Relaxed surfaces of Al2S3 (R-3c)

Miller indices refer to the conventional cell with roughly a = 6.0 Å, c = 16.5 Å. A slab's termination, or an adsorbate's site, needn't be the most stable one. Unless it was free, the lattice is the bulk crystal's, which may come from another functional.

A (0001) slab (16 Al and 24 S atoms), relaxed in r2SCAN with the first 12 atoms held:
40
Lattice="6.0401 0 0 -3.0201 5.2309 0 0 0 35.2489" pbc="T T F"
Al 3.02 1.744 14.645
Al 0 0 15.146
S 2.094 0.14 16.26
S 4.872 1.744 16.26
S 2.094 3.347 16.26
Al 0 3.487 17.374
Al 3.02 1.744 17.875
S 0.926 1.884 18.989
S -1.852 3.487 18.989
S 0.926 5.091 18.989
Al 0 0 20.103
Al 0 3.487 20.604
S 3.956 0.061 7.999
S 1.095 1.775 7.999
S 4.01 3.395 7.999
Al 0 0 8.821
Al 0 3.487 9.109
Al 3.02 1.744 9.345
S -0.951 1.815 10.777
S 1.924 3.5 10.777
S -0.973 5.147 10.777
Al 0 0 12.008
Al 0 3.487 12.327
S 0.921 1.63 13.534
S -2.069 3.618 13.534
S 1.148 5.213 13.534
S 1.872 0.018 21.715
S 5.089 1.613 21.715
S 2.099 3.601 21.715
Al 3.02 1.744 22.921
Al 0 0 23.241
S 3.993 0.083 24.472
S 1.096 1.731 24.472
S 3.971 3.416 24.472
Al 0 3.487 25.903
Al 3.02 1.744 26.14
Al 0 0 26.428
S -0.99 1.836 27.25
S 1.925 3.456 27.25
S -0.936 5.17 27.25
